Relaxed point defects in Hf4TiN5 (R-3m)

Each is one defect in a periodic cell, named by the atoms that it adds and removes. Nearby atoms may have rearranged, and its site needn't be the most stable one. Unless it was free, the lattice is the bulk crystal's, which may come from another functional.

One interstitial As atom (AsHf36N45Ti9), relaxed in r2SCAN with the lattice free:
91
Lattice="4.8161 8.3375 0.0009 4.8161 -8.3375 -0.0009 0 7.4096 -12.9027" pbc="T T T"
Ti 3.212 7.85 -12.9
As 3.212 5.556 -12.344
N 4.844 2.726 -11.707
N 6.478 5.551 -11.708
N 8.028 8.327 -11.708
N 1.584 8.384 -11.706
N 4.84 8.384 -11.706
N 3.212 11.115 -11.693
N 6.396 11.063 -11.706
N 4.762 13.889 -11.707
Hf 4.832 0.931 -10.453
Hf 1.545 6.52 -10.451
Hf 4.878 6.52 -10.451
Hf 6.408 9.268 -10.453
Hf 3.212 3.629 -10.448
Hf 6.443 3.687 -10.433
Hf 8.028 6.46 -10.45
Hf 3.212 9.287 -10.427
Hf 4.796 12.024 -10.432
N 3.212 5.555 -9.909
N 4.799 -0.923 -9.128
N 3.212 1.826 -9.123
N 6.422 1.851 -9.091
N 8.028 4.626 -9.088
N 6.44 7.414 -9.127
N 4.817 10.188 -9.09
N 1.346 4.479 -9.002
N 5.077 4.479 -9.002
N 3.212 7.704 -9.008
Hf 3.212 5.552 -7.881
Hf 4.81 -2.763 -7.757
Hf 6.399 -0.012 -7.767
Hf 1.623 2.764 -7.767
Hf 4.8 2.764 -7.767
Hf 8.028 2.774 -7.766
Hf 6.43 5.575 -7.756
Hf 4.84 8.326 -7.766
Hf 3.212 -0.012 -7.746
N 4.845 0.932 -6.479
N 3.212 3.732 -6.5
N 6.441 3.697 -6.471
N 9.615 3.697 -6.471
N 1.631 6.472 -6.487
N 4.793 6.472 -6.487
N 8.028 6.45 -6.467
N 3.212 9.273 -6.482
N 6.394 9.27 -6.479
Hf 4.776 -0.926 -5.164
Hf 3.212 1.831 -5.2
Hf 6.418 1.844 -5.178
Hf 1.603 4.624 -5.205
Hf 4.82 4.624 -5.205
Hf 3.212 7.421 -5.216
Hf 6.464 7.411 -5.163
Hf 4.822 10.182 -5.177
Hf 8.028 4.66 -5.133
N 6.431 -0.016 -3.881
N 1.62 2.792 -3.892
N 4.804 2.792 -3.892
N 8.028 2.775 -3.891
N 3.212 5.557 -3.9
N 4.809 8.321 -3.88
N 4.79 -2.759 -3.806
N 3.212 -0.051 -3.786
N 6.45 5.578 -3.805
Hf 4.822 -4.67 -2.575
Hf 6.449 -1.844 -2.579
Hf 1.584 0.945 -2.593
Hf 4.839 0.945 -2.593
Hf 3.212 3.705 -2.575
Hf 6.418 3.667 -2.574
Hf 4.79 6.493 -2.578
Hf 8.028 0.928 -2.529
Hf 3.212 -1.86 -2.221
N 6.477 -3.739 -1.356
N 1.451 -0.828 -1.358
N 4.973 -0.828 -1.358
N 3.212 1.913 -1.354
N 4.762 4.599 -1.355
N 4.822 -6.487 -1.274
N 3.212 -3.891 -1.35
N 8.028 -0.938 -1.285
N 6.417 1.85 -1.273
Ti 6.479 0.018 -0.114
Ti 9.576 0.018 -0.114
Ti 8.028 2.735 -0.098
Ti 1.602 2.767 -0.069
Ti 4.821 2.767 -0.069
Ti 3.212 5.571 -0.072
Ti 5.192 -3.006 -0.001
Ti 6.048 5.331 0
